Relaxed structures: Fm-3m Ag(110) on Ia-3 In2O3(110)

6 cells of Ag(110) on 1 of In2O3(110), with [1-10] along [1-1-1]; the film is strained by +1.5% and +1.5% in the plane and −0.9% along its normal. The learned potential PET-MAD placed the film on the substrate, for up to three pairs of terminations. DFT then relaxed up to 6 Å on each side of the interface, with the rest of the substrate held and the rest of the film rigid, and the same atoms of each slab alone.

The interface (Ag48In48O72), relaxed in r2SCAN+rVV10:
168
Lattice="8.7904 0 0 -2.9301 8.2877 0 0 0 46.08" pbc="T T F"
O 5.238 4.043 7.095
O 7.971 2.082 7.153
O 3.271 1.745 7.325
O 2.665 6.654 7.324
In 1.256 2.319 7.393
In -1.455 4.167 7.515
In 1.458 8.286 7.507
O 0.714 4.318 7.607
O -2.014 6.248 7.627
In 4.649 6.015 7.684
In 4.574 2.972 8.836
O 0.418 7.234 9.021
O 5.415 0.959 9.08
O 0.979 1.196 9.117
In 1.666 5.467 9.097
In 7.533 1.316 9.171
O 3.728 4.884 9.326
O 4.901 7.501 9.32
O 6.699 3.355 9.402
In -1.678 7.342 9.417
O 0.862 4.142 10.616
O 3.621 2.295 10.676
In 4.191 0.141 10.753
O 6.532 5.861 10.92
In 1.471 2.06 11.014
In 4.378 6.213 10.98
O 2.234 6.554 11.015
O 8.112 1.843 11.248
In -1.255 3.996 11.229
O -0.832 8.263 11.301
In 1.661 5.041 12.521
O 5.007 0.755 12.602
O 5.007 7.531 12.598
O 3.887 4.938 12.662
In 4.199 2.83 12.762
In -1.662 6.974 12.762
O 1.973 2.9 12.922
O 6.29 3.239 12.862
O -0.429 5.159 12.925
In 7.129 1.175 13.002
O -0.69 8.175 14.233
O 1.973 6.181 14.297
In 4.199 6.355 14.316
O -0.429 2.224 14.492
In 4.395 0 14.556
In -1.465 4.144 14.556
O 6.29 6.064 14.62
In 1.661 1.933 14.797
O 3.887 2.107 14.816
O 6.55 0.113 14.88
In -1.269 7.113 16.11
O 6.29 3.129 16.187
O 3.887 5.387 16.191
O -0.429 5.049 16.251
In 7.522 1.314 16.351
In 1.661 5.458 16.351
O 0.853 0.757 16.514
O 1.973 3.35 16.45
O 0.853 7.533 16.51
In 4.199 3.247 16.591
O 3.783 8.286 17.822
In 7.129 4.283 17.904
O -2.24 6.439 17.885
O 3.62 1.735 18.081
In 1.465 2.072 18.145
In 4.395 6.216 18.145
O -0.69 2.408 18.209
O 2.24 5.992 18.404
In 1.661 8.149 18.386
O 5.007 4.146 18.468
In 7.522 0.897 19.699
O 0.957 0.794 19.84
O 2.077 3.387 19.776
O -0.853 4.899 19.779
In 4.199 2.83 19.939
In -1.662 6.974 19.939
O 0.429 7.383 20.039
O 5.431 1.015 20.103
O 4.903 7.044 20.099
In 1.269 5.319 20.18
O 5.17 4.031 21.41
O 7.833 2.037 21.474
In 1.269 2.211 21.493
In 4.395 0 21.734
In -1.465 4.144 21.734
O 2.501 6.368 21.67
O 3.36 1.92 21.797
In 4.592 6.077 21.974
O -1.973 6.25 21.993
O 0.69 4.257 22.057
In 4.604 2.98 23.257
O 5.438 0.906 23.418
O 0.947 1.233 23.369
O 0.423 7.269 23.36
In 7.519 1.314 23.511
In 1.681 5.458 23.502
O 4.905 7.491 23.639
O 6.719 3.401 23.687
O 3.799 4.911 23.701
In -1.67 7.389 23.76
O 3.573 2.241 24.953
O 0.864 4.123 24.961
In 4.192 0.123 25.066
In 1.433 2.04 25.33
O 6.556 5.897 25.286
In 4.395 6.242 25.378
O 2.243 6.573 25.361
O 8.085 1.894 25.564
In -1.258 4.04 25.571
O -0.84 8.286 25.663
In 1.707 5.007 26.751
In 4.149 2.795 26.914
O 3.821 4.892 26.947
O 5.042 7.615 26.914
O 4.96 0.788 26.986
In -1.665 6.975 27.093
O 6.26 3.258 27.159
O -0.315 5.253 27.249
In 7.049 1.232 27.263
O 2.011 2.822 27.28
Ag -0.554 3.962 29.113
Ag 5.334 4.204 29.125
Ag 2.285 8.062 29.1
Ag -0.54 8.248 29.241
Ag 2.367 3.908 29.32
Ag 5.336 8.04 29.284
Ag 6.776 1.907 30.386
Ag 3.915 1.949 30.547
Ag -1.946 6.096 30.532
Ag 0.921 6.054 30.498
Ag 3.794 6.052 30.542
Ag 0.854 1.915 30.556
Ag -0.547 3.994 31.942
Ag 5.338 4.024 31.93
Ag 2.399 8.14 31.933
Ag 2.372 3.986 32.038
Ag 5.302 8.126 32.029
Ag -0.525 8.182 32.013
Ag 0.915 1.931 33.42
Ag 3.878 1.937 33.406
Ag 6.773 1.944 33.357
Ag -1.995 6.063 33.395
Ag 0.919 6.086 33.385
Ag 3.851 6.068 33.419
Ag -0.539 4.005 34.856
Ag 2.391 4.005 34.856
Ag 5.321 4.005 34.856
Ag -0.539 8.149 34.856
Ag 2.391 8.149 34.856
Ag 5.321 8.149 34.856
Ag 0.931 1.933 36.256
Ag 3.861 1.933 36.256
Ag 6.791 1.933 36.256
Ag -2 6.077 36.256
Ag 0.931 6.077 36.256
Ag 3.861 6.077 36.256
Ag -0.537 4.005 37.752
Ag 2.393 4.005 37.752
Ag 5.323 4.005 37.752
Ag -0.537 8.148 37.752
Ag 2.393 8.148 37.752
Ag 5.323 8.148 37.752
Ag 0.925 1.933 39.036
Ag 3.855 1.933 39.036
Ag 6.785 1.933 39.036
Ag -2.005 6.076 39.036
Ag 0.925 6.076 39.036
Ag 3.855 6.076 39.036

The strained slab of Fm-3m Ag(110) alone (Ag48), relaxed in r2SCAN+rVV10:
48
Lattice="8.7904 0 0 -2.9301 8.2877 0 0 0 23.04" pbc="T T F"
Ag -0.544 4.02 6.599
Ag 2.386 4.02 6.6
Ag 5.316 4.02 6.599
Ag -0.544 8.164 6.599
Ag 2.386 8.164 6.599
Ag 5.316 8.164 6.599
Ag 0.921 1.948 7.875
Ag 3.851 1.948 7.876
Ag 6.781 1.948 7.875
Ag -2.009 6.092 7.875
Ag 0.921 6.092 7.876
Ag 3.851 6.092 7.876
Ag -0.543 4.019 9.375
Ag 2.387 4.019 9.375
Ag 5.317 4.019 9.375
Ag -0.543 8.163 9.375
Ag 2.387 8.163 9.375
Ag 5.317 8.163 9.375
Ag 0.922 1.947 10.773
Ag 3.852 1.947 10.773
Ag 6.782 1.947 10.773
Ag -2.008 6.091 10.773
Ag 0.922 6.091 10.773
Ag 3.852 6.091 10.773
Ag -0.543 4.019 12.236
Ag 2.387 4.019 12.236
Ag 5.317 4.019 12.236
Ag -0.543 8.163 12.236
Ag 2.387 8.163 12.236
Ag 5.317 8.163 12.236
Ag 0.927 1.947 13.637
Ag 3.857 1.947 13.637
Ag 6.787 1.947 13.637
Ag -2.004 6.091 13.637
Ag 0.927 6.091 13.637
Ag 3.857 6.091 13.637
Ag -0.541 4.019 15.133
Ag 2.389 4.019 15.133
Ag 5.319 4.019 15.133
Ag -0.541 8.163 15.133
Ag 2.389 8.163 15.133
Ag 5.319 8.163 15.133
Ag 0.921 1.947 16.416
Ag 3.851 1.947 16.416
Ag 6.781 1.947 16.416
Ag -2.009 6.091 16.416
Ag 0.921 6.091 16.416
Ag 3.851 6.091 16.416

The interface (Ag48In48O72), relaxed in r2SCAN+rVV10:
168
Lattice="8.7904 0 0 -2.9301 8.2877 0 0 0 44.8" pbc="T T F"
O 0.902 1.306 6.541
O 0.32 7.02 6.533
O 5.418 1.057 6.641
O 3.664 4.838 6.711
In 7.545 1.299 6.841
In 4.798 3.086 6.757
O 6.845 3.385 6.787
In 1.691 5.518 6.807
O 5 7.516 6.831
In -1.684 7.495 6.979
O 0.865 4.147 8.122
In 4.213 0.156 8.158
O 3.604 2.319 8.278
O 6.551 5.867 8.409
In 4.423 6.233 8.397
In 1.469 2.082 8.456
O 2.29 6.598 8.553
In -1.246 4.022 8.705
O 2.134 0.012 8.808
O -0.659 1.901 8.839
In 1.678 5.042 10.042
O 5.002 0.757 10.097
O 3.889 4.952 10.117
O 5.015 7.529 10.102
In 4.196 2.835 10.305
In -1.663 6.976 10.267
O 1.969 2.919 10.432
O 6.278 3.258 10.369
O -0.416 5.165 10.418
In 7.112 1.171 10.528
O -0.69 8.175 11.732
O 1.973 6.181 11.795
In 4.199 6.355 11.814
O -0.429 2.224 11.991
In 4.395 0 12.055
In -1.465 4.144 12.055
O 6.29 6.064 12.119
In 1.661 1.933 12.296
O 3.887 2.107 12.314
O 6.55 0.113 12.378
In -1.269 7.113 13.608
O 6.29 3.129 13.686
O -0.429 5.049 13.749
O 3.887 5.387 13.689
In 7.522 1.314 13.849
In 1.661 5.458 13.849
O 1.973 3.35 13.949
O 0.853 0.757 14.013
O 0.853 7.533 14.009
In 4.199 3.247 14.09
O 3.783 8.286 15.32
In 7.129 4.283 15.403
O -2.24 6.439 15.384
O 3.62 1.735 15.58
In 1.465 2.072 15.643
In 4.395 6.216 15.643
O -0.69 2.408 15.707
O 2.24 5.992 15.903
In 1.661 8.149 15.884
O 5.007 4.146 15.967
In 7.522 0.897 17.197
O 0.957 0.794 17.338
O 2.077 3.387 17.274
O -0.853 4.899 17.278
In 4.199 2.83 17.438
In -1.662 6.974 17.438
O 0.429 7.383 17.538
O 5.431 1.015 17.601
O 4.903 7.044 17.598
In 1.269 5.319 17.678
O 5.17 4.031 18.909
O 7.833 2.037 18.973
In 1.269 2.211 18.991
In 4.395 0 19.232
In -1.465 4.144 19.232
O 2.501 6.368 19.168
O 3.36 1.92 19.296
In 4.592 6.077 19.473
O -1.973 6.25 19.492
O 0.69 4.257 19.555
In 4.592 2.969 20.786
O 5.431 0.905 20.927
O 0.957 1.243 20.867
O 0.429 7.272 20.863
In 7.522 1.314 21.026
In 1.661 5.458 21.026
O 4.903 7.494 21.126
O 6.713 3.389 21.186
O 3.783 4.901 21.19
In -1.661 7.391 21.267
O 3.613 2.286 22.533
O 0.844 4.155 22.513
In 4.19 0.138 22.555
In 1.461 2.072 22.797
O 6.565 5.88 22.771
In 4.399 6.225 22.782
O 2.234 6.557 22.879
O 8.097 1.859 23.074
In -1.269 3.999 23.065
O -0.858 8.286 23.186
O 5.053 0.789 24.384
O 3.872 4.931 24.431
In 1.653 5.033 24.38
O 5.025 7.553 24.407
In 4.235 2.849 24.577
O 2.04 2.883 24.721
O 6.312 3.251 24.746
In -1.665 6.95 24.666
O -0.431 5.159 24.831
In 7.162 1.189 24.901
In 4.137 6.393 26
O 2.016 6.188 26.142
O -0.319 2.235 26.204
O -0.624 8.063 26.189
In 1.51 8.284 26.257
In -1.452 4.155 26.428
O 6.131 5.946 26.437
In 1.693 1.765 26.453
O 3.959 2.102 26.656
O 6.516 0.102 26.752
Ag 5.702 2.657 28.32
Ag -0.183 6.857 28.355
Ag 5.75 6.944 28.475
Ag -0.152 2.688 28.554
Ag 2.856 2.865 28.626
Ag 2.75 6.778 28.562
Ag -1.627 4.753 29.673
Ag 4.24 0.614 29.816
Ag 7.162 0.616 29.81
Ag 1.363 0.678 29.786
Ag 1.271 4.802 29.828
Ag 4.319 4.84 29.847
Ag 5.714 2.695 31.199
Ag -0.163 6.841 31.201
Ag 5.74 6.893 31.249
Ag -0.146 2.703 31.307
Ag 2.791 2.746 31.334
Ag 2.788 6.842 31.31
Ag -1.621 4.789 32.626
Ag 1.342 0.626 32.689
Ag 4.246 0.635 32.678
Ag 7.177 0.646 32.694
Ag 1.305 4.801 32.705
Ag 4.281 4.783 32.697
Ag -0.14 2.714 34.141
Ag 2.79 2.714 34.141
Ag 5.72 2.714 34.141
Ag -0.14 6.858 34.141
Ag 2.79 6.858 34.141
Ag 5.72 6.858 34.141
Ag 1.329 0.642 35.542
Ag 4.259 0.642 35.542
Ag 7.19 0.642 35.542
Ag -1.601 4.786 35.542
Ag 1.329 4.786 35.542
Ag 4.259 4.786 35.542
Ag -0.139 2.714 37.038
Ag 2.792 2.714 37.038
Ag 5.722 2.714 37.038
Ag -0.139 6.858 37.038
Ag 2.792 6.858 37.038
Ag 5.722 6.858 37.038
Ag 1.323 0.642 38.321
Ag 4.254 0.642 38.321
Ag 7.184 0.642 38.321
Ag -1.607 4.786 38.321
Ag 1.323 4.786 38.321
Ag 4.254 4.786 38.321
